Relaxed structures from a DFT study of an O vacancy near the interface of orthorhombic Hf0.5Zr0.5O2(100) on amorphous SiO2

They can include metastable forms and reference structures, such as a clean host or a free molecule. Learned potentials proposed many of the starting structures, and made any amorphous part.

A periodic cell (Hf50O347Si74Zr50), relaxed in HSE06:
521
Lattice="11.3553 11.343 0 -11.2586 11.343 0 0 0 25.8547" pbc="T T T"
O -2.66 5.892 -0.001
O -1.613 7.978 0.048
O -1.562 19.324 0.032
O -0.074 10.238 0.053
O 6.806 12.402 0.128
O 2.932 17.336 0.123
O -0.053 21.582 0.068
O 2.876 5.98 0.151
O -6.332 7.638 0.242
O -4.483 12.409 0.162
O 0.348 6.771 0.336
O 4.958 7.646 0.26
O -4.021 8.836 0.271
O 7.268 8.841 0.264
O -1.923 13.246 0.297
O 9.362 13.218 0.272
O 0.419 18.137 0.295
O -8.854 10.904 0.363
O 2.481 10.926 0.398
O -6.354 15.467 0.41
O 4.963 15.476 0.393
Zr -2.19 4.11 0.951
Hf 1.096 4.963 0.963
Hf -7.729 9.282 1.025
Zr -8.848 13.156 0.963
Zr 2.47 13.18 0.953
Zr -2.131 15.478 0.969
Hf 1.157 16.332 0.953
Hf 3.573 9.29 1.08
Zr -0.002 8.585 1.216
Zr 0.041 19.925 1.22
Zr 4.649 5.826 1.294
Zr -4.461 10.689 1.263
Zr 6.836 10.701 1.263
Hf 5.976 14.119 1.34
Zr 4.698 17.177 1.286
Hf -3.072 7.391 1.427
Hf -0.783 11.94 1.436
Hf 10.507 11.935 1.436
Hf -5.329 14.124 1.368
Hf -3.031 18.739 1.412
O -2.505 10.745 1.75
O 8.787 10.736 1.753
O -7.007 12.96 1.778
O 4.304 12.958 1.776
O -0.399 3.712 1.856
O -4.719 6.204 1.88
O 1.87 8.453 1.903
O -0.334 15.074 1.855
O -4.67 17.54 1.879
O 1.927 19.808 1.874
O -5.981 10.096 2.386
O 5.339 10.092 2.41
O -3.56 14.673 2.443
O 2.075 14.747 2.445
O 7.734 14.674 2.42
O 0.924 1.091 2.462
O 2.018 3.403 2.46
O 0.988 12.435 2.458
O -2.418 5.611 2.605
O -1.39 7.928 2.583
O 3.238 16.934 2.632
O -2.371 16.961 2.604
O -1.354 19.275 2.573
O 3.21 5.588 2.66
O -7.144 7.923 2.658
O 4.158 7.93 2.701
O -0.266 10.23 2.698
O -4.772 12.369 2.742
O 6.538 12.372 2.728
O -0.232 21.574 2.704
O 0.752 17.526 2.93
O 0.715 6.153 2.953
O -3.811 8.695 2.972
O 7.494 8.673 2.988
O 3.031 10.749 3.041
O -8.291 10.772 3.038
O -5.96 15.39 3.006
O 5.341 15.396 2.987
O -1.515 1.632 3.102
O -1.453 12.976 3.101
Zr 0.259 2.851 3.622
Zr 2.421 7.323 3.629
Zr -6.661 11.859 3.606
Zr 4.658 11.858 3.613
Zr 0.311 14.194 3.615
Zr 2.478 18.684 3.609
Zr -4.251 5.122 3.653
Zr -2.03 9.698 3.73
Zr 9.264 9.696 3.732
Zr -4.199 16.465 3.66
Hf 3.435 4.082 4.022
Hf -0.997 6.303 4.031
Hf -5.653 8.601 3.957
Hf 5.662 8.597 3.985
Hf -10.048 10.891 3.988
Hf 1.272 10.884 3.988
Hf -3.298 13.161 4.019
Hf 8.004 13.162 4.018
Hf 3.485 15.429 4.004
Hf -0.948 17.653 4.027
O -0.948 4.25 4.533
O -5.466 6.547 4.475
O 5.851 6.542 4.5
O 1.281 8.802 4.521
O -3.184 11.111 4.534
O 8.11 11.114 4.534
O -7.724 13.345 4.477
O 3.572 13.341 4.461
O -0.899 15.602 4.526
O 1.316 20.15 4.507
O 0.52 1.292 5.033
O -6.228 10.354 5.019
O 5.082 10.354 5.033
O 0.58 12.628 5.022
O 2.772 5.822 5.131
O -1.719 8.102 5.068
O -3.947 14.908 5.056
O 7.362 14.911 5.053
O 2.819 17.169 5.104
O -1.675 19.445 5.065
O 1.699 3.557 5.246
O -2.821 5.831 5.23
O 1.744 14.901 5.228
O -2.778 17.179 5.245
O -7.349 8.094 5.264
O 3.986 8.083 5.324
O -0.571 10.379 5.275
O -5.04 12.642 5.349
O 6.25 12.651 5.332
O -0.533 21.73 5.284
O 0.207 6.543 5.726
O -4.327 8.833 5.666
O 6.989 8.84 5.696
O -8.821 11.107 5.72
O 2.499 11.097 5.725
O -2.059 13.384 5.743
O -6.551 15.623 5.717
O 4.75 15.621 5.702
O 0.256 17.894 5.718
O 9.233 13.38 5.753
Zr -2.184 4.092 6.303
Zr 4.587 6.342 6.299
Zr 0.096 8.636 6.279
Zr -4.441 10.887 6.286
Zr 6.862 10.909 6.293
Zr 2.374 13.148 6.277
Zr -8.937 13.152 6.293
Zr -2.142 15.43 6.299
Zr 4.633 17.701 6.277
Zr 0.131 19.989 6.273
Hf -3.172 7.437 6.594
Hf -7.65 9.695 6.611
Hf 3.667 9.693 6.641
Hf -0.881 11.982 6.601
Hf 10.426 11.994 6.618
Hf 1.43 16.488 6.643
Hf -3.128 18.783 6.609
Hf 1.382 5.145 6.67
Hf -5.394 14.224 6.662
Hf 5.917 14.241 6.657
O -4.873 6.26 7.11
O 1.973 19.939 7.147
O -0.344 4.006 7.176
O 1.939 8.586 7.158
O -2.622 10.864 7.182
O 8.685 10.86 7.19
O -7.118 13.108 7.203
O 4.196 13.11 7.191
O -0.302 15.359 7.169
O -4.84 17.632 7.161
O 0.837 1.163 7.601
O -1.397 7.969 7.648
O -5.901 10.257 7.648
O 0.883 12.492 7.576
O -1.359 19.316 7.64
O 3.16 5.694 7.714
O 5.422 10.259 7.657
O -3.634 14.788 7.697
O 7.682 14.804 7.713
O 3.198 17.029 7.684
O -2.523 5.711 7.846
O -0.263 10.229 7.825
O -0.221 21.587 7.842
O -7.033 8.002 7.86
O 2.052 14.753 7.929
O -2.49 17.045 7.858
O 2.017 3.428 7.961
O 4.282 8.021 7.974
O -4.742 12.518 7.992
O 6.588 12.531 7.975
O -3.776 8.598 8.315
O 0.82 17.631 8.34
O -1.518 1.789 8.416
O 0.78 6.29 8.357
O 7.536 8.601 8.384
O -8.238 10.853 8.379
O 3.092 10.856 8.389
O -1.471 13.124 8.404
O -6.012 15.348 8.423
O 5.299 15.327 8.412
Zr -4.358 5.244 8.911
Zr 2.501 7.445 8.916
Zr -2.069 9.75 8.882
Zr 9.234 9.779 8.894
Zr 0.245 14.237 8.931
Zr -4.332 16.566 8.919
Zr 2.556 18.805 8.881
Zr 0.202 2.912 8.954
Zr -6.518 12.005 8.974
Zr 4.815 12.011 8.956
Hf 1.234 10.831 9.142
Hf -1.086 6.44 9.192
Hf -10.082 10.842 9.168
Hf -1.019 17.759 9.153
Hf -5.596 8.723 9.278
Hf 5.729 8.724 9.348
Hf -3.312 13.263 9.331
Hf 8.003 13.304 9.345
Hf 3.48 15.403 9.345
Hf 3.442 4.101 9.397
O -5.6 6.634 9.676
O 1.237 8.786 9.677
O 1.242 20.125 9.671
O -0.979 4.38 9.824
O 5.801 6.661 9.821
O -0.926 15.706 9.81
O -2.976 11.284 9.978
O 8.306 11.312 9.982
O 3.611 13.335 10.015
O -7.664 13.375 10.048
O 0.654 1.251 10.113
O 0.737 12.583 10.071
O -1.698 8.179 10.236
O -6.145 10.479 10.238
O 5.252 10.511 10.236
O 2.772 17.191 10.247
O -1.635 19.504 10.209
O 2.795 5.899 10.308
O -2.879 5.996 10.397
O -0.57 10.395 10.362
O -3.927 15.036 10.355
O 7.373 15.08 10.401
O -2.826 17.308 10.404
O -0.546 21.744 10.398
O -7.423 8.218 10.521
O 1.64 3.594 10.625
O -5.05 12.783 10.635
O 6.261 12.855 10.617
O 1.666 14.904 10.62
O 3.987 8.275 10.717
O -4.295 8.967 10.935
O 0.033 6.583 11.023
O 4.723 15.688 11.035
O 0.002 17.904 11.041
O -2.128 2.234 11.139
O 7.123 9.022 11.094
O -9.054 10.869 11.111
O 2.238 10.862 11.11
O -2.075 13.553 11.116
O -6.511 15.763 11.081
Zr 4.495 17.776 11.438
Zr -2.246 4.299 11.493
Zr 0.131 8.69 11.467
Zr -9.077 12.932 11.538
Zr 2.222 12.909 11.501
Zr -2.204 15.584 11.465
Zr 0.165 20.018 11.471
Zr 4.503 6.499 11.579
Zr -4.605 10.957 11.71
Zr 6.775 11.042 11.676
Hf -1.309 11.74 11.663
Hf 10.057 11.789 11.709
Hf -2.948 18.856 11.731
Hf -3.078 7.578 11.83
Hf 1.273 16.625 11.844
Hf 1.247 5.289 11.889
O -4.931 6.403 12.141
Hf -5.414 14.327 12.091
Hf 5.95 14.424 12.087
O 1.854 19.553 12.244
O 1.815 8.322 12.329
Hf -7.976 9.524 12.29
O 6.471 6.836 12.358
Hf 3.3 9.633 12.411
O -0.428 4.013 12.5
O -0.401 15.339 12.498
O 0.285 1.512 12.63
O -2.879 11.123 12.598
O 8.466 11.206 12.636
O 0.306 12.826 12.558
O 3.048 17.161 12.824
O 2.993 5.877 12.855
O -1.43 8.208 12.886
O 3.485 12.149 12.948
O -7.793 12.328 12.936
O -2.538 5.825 12.977
O -0.367 10.35 12.953
O -2.55 17.128 12.987
O -1.494 19.574 12.95
O -0.309 21.659 12.987
O -6.179 10.378 13.07
O 5.237 10.359 13.113
O 6.095 12.63 13.105
O -3.816 15.079 13.1
O -6.705 7.753 13.164
O -5.21 12.574 13.156
O 7.481 15.179 13.222
O 1.898 3.328 13.269
O 1.916 14.593 13.261
Si 0.292 2.911 13.436
Si 0.3 14.197 13.387
O 4.551 7.686 13.465
O -4.033 8.311 13.518
O 4.513 14.7 13.517
Si -5.213 7.263 13.555
O -6.743 14.746 13.556
O 0.807 5.848 13.808
Si -6.51 11.826 13.825
Si 4.85 11.822 13.779
O 0.841 17.192 13.76
Si 6.018 7.237 13.906
Si -1.01 9.306 14.032
Si -3.508 5.183 14.133
O -8.7 9.86 14.087
Si -3.497 16.361 14.085
Si -0.941 20.645 14.102
O 2.681 9.866 14.288
Si 2.314 17.479 14.314
Si 3.189 3.487 14.448
Si 2.278 6.133 14.373
Si 3.179 14.84 14.375
O -4.839 6.044 14.595
O 6.973 8.303 14.647
O -4.854 17.136 14.585
O 0.256 8.753 14.845
O -0.3 13.991 14.816
O -0.357 2.734 14.852
O 0.311 20.071 14.911
O -2.154 9.641 15.122
O 2.949 4.905 15.183
O 9.119 9.617 15.158
O 2.926 16.227 15.153
O 2.548 18.804 15.175
Si 1.902 20.306 15.196
O 2.443 7.437 15.293
Si 1.813 8.932 15.263
O -6.614 11.914 15.416
O 4.803 12.008 15.396
O -8.534 13.662 15.424
O -2.632 16.069 15.403
O -2.625 5.027 15.466
O 2.872 13.667 15.451
Si 8.08 8.561 15.835
O -10.765 11.748 15.957
O 0.34 11.673 16.016
O -2.302 18.563 16.118
Si -0.264 1.789 16.174
Si -0.302 13.138 16.188
Si 4.112 13.153 16.347
O -1.86 7.408 16.445
Si -7.595 12.793 16.512
O 5.039 14.489 16.492
Si -2.175 8.994 16.625
O -9.308 9.675 16.635
O -1.851 12.935 16.571
O 9.544 12.878 16.579
O -6.52 14.239 16.646
Si -2.085 17.026 16.606
Si -1.94 5.821 16.712
O 1.687 9.571 16.767
Si -9.45 11.302 16.92
O -0.613 16.476 17.009
O -0.54 5.091 17.062
O 7.285 9.079 17.154
Si 0.455 10.535 17.187
O 7.484 14.399 17.218
O 0.478 2.701 17.291
O 0.461 14.079 17.257
O -3.968 14.293 17.257
O -3.604 9.189 17.413
O -0.954 9.736 17.408
Si -5.451 14.784 17.698
Si 6.04 14.914 17.689
O 3.697 12.704 17.85
Si -2.693 13.518 17.823
Si 8.691 13.512 17.791
O -5.364 16.406 18.008
O -2.845 16.854 17.991
Si -0.305 3.856 18.1
O -2.746 5.595 18.072
Si -0.324 15.249 18.061
O 6.082 16.49 18.08
O -7.503 12.614 18.191
O 0.736 11.387 18.538
O -10.077 11.475 18.455
O -1.668 3.136 18.631
O -1.676 14.521 18.611
Si 6.894 8.885 18.743
O -3.156 12.277 18.733
O 8.031 12.343 18.673
Si -4.053 5.818 18.948
Si -4.271 8.943 18.904
Si -4.155 17.086 18.872
O 5.564 14.089 18.992
O 7.087 7.334 19.091
O -4.094 7.385 19.234
O 5.344 9.11 19.215
O -5.692 14.161 19.181
O -5.86 9.133 19.28
Si 4.278 13.17 19.312
O 0.569 15.746 19.285
O 0.533 4.329 19.367
O 7.84 9.893 19.599
O 10.153 11.233 19.649
Si -6.91 13.18 19.552
O 1.199 6.879 19.707
O 1.347 18.25 19.66
Si -10.869 10.989 19.754
Si 8.566 11.333 19.811
O -3.46 9.921 19.9
O 0.684 20.746 19.853
O 0.492 9.364 20.015
Si 0.266 10.948 20.022
Si -2.836 11.402 20.041
O 4.754 11.871 20.119
O -1.263 11.294 20.282
O 3.302 13.964 20.346
O -3.96 16.41 20.324
Si 1.174 16.791 20.328
O -3.919 5.06 20.355
Si 1.063 5.418 20.395
O 3.004 8.691 20.445
O -6.324 11.94 20.383
O -8.214 8.697 20.494
Si 1.578 19.61 20.509
Si 1.46 8.226 20.566
Si 4.605 8.787 20.636
O -7.942 13.943 20.567
Si -6.615 8.793 20.698
O 2.642 16.38 20.832
O 2.515 5.041 20.937
O -10.37 11.711 21.126
O 1.109 11.689 21.164
O 8.211 12.001 21.245
O 5.099 15.601 21.233
O -3.423 12.158 21.315
O -6.302 15.821 21.294
O -6.069 7.423 21.381
O 5.161 7.456 21.368
Si 3.564 15.203 21.393
Si 3.488 3.914 21.507
Si 6.626 15.864 21.634
O 0.234 16.9 21.646
O 0.108 5.536 21.701
O 4.966 9.929 21.725
Si 4.751 11.513 21.701
Si -4.756 15.968 21.652
O -6.27 9.892 21.845
Si -6.552 11.473 21.904
O 0.974 19.37 22.005
O 0.958 7.975 22.088
O 7.35 14.483 22.054
O -4.172 14.569 22.192
Si 7.417 12.895 22.32
O -8.052 11.712 22.381
O 3.369 11.882 22.401
Si -9.631 11.948 22.529
O 5.921 12.312 22.466
Si -4.088 12.992 22.487
Si 1.779 11.971 22.586
O -4.79 5.652 22.804
Si 0.408 6.647 22.845
O -5.524 12.321 22.831
O -4.727 17.125 22.799
Si 0.478 18.032 22.787
Si -5.782 6.938 22.901
Si 5.472 7.008 22.895
O 3.319 15.006 22.99
O 1.349 2.085 23.143
O 3.278 3.706 23.104
O 1.392 13.426 23.182
O 4.109 6.663 23.681
O -0.933 6.779 23.723
O -10.126 10.894 23.677
O 1.318 10.877 23.7
O 8.195 12.752 23.743
O 4.198 17.967 23.673
O -0.857 18.12 23.689
O 1.607 6.268 23.843
O -5.049 8.106 23.782
O 6.175 8.203 23.764
O -3.118 12.844 23.782
O 1.689 17.663 23.774
Si 2.432 2.811 24.147
Si 2.505 14.184 24.128
Si 2.913 18.284 24.635
Si 2.834 6.939 24.671
O -8.003 13.052 24.974
O 3.341 13.1 24.97
O 2.782 19.812 25.141
O 2.689 8.462 25.191
Si 7.999 13.242 25.246
Si -1.115 6.439 25.305
Si -5.384 8.64 25.251
Si 5.887 8.665 25.265
Si -10.17 11.078 25.262
Si 1.179 11.074 25.28
Si -3.298 13.271 25.299
Si -1.054 17.794 25.278
O 1.822 3.541 25.521
O -0.623 4.796 25.544
O 1.889 14.922 25.492
O -0.566 16.155 25.547
O -6.056 10.075 25.607
O 5.22 10.091 25.647
O 7.509 14.739 25.625
O -3.803 14.76 25.682
O 0.584 1.194 25.798
O 0.656 12.537 25.79
O -2.603 17.243 25.84
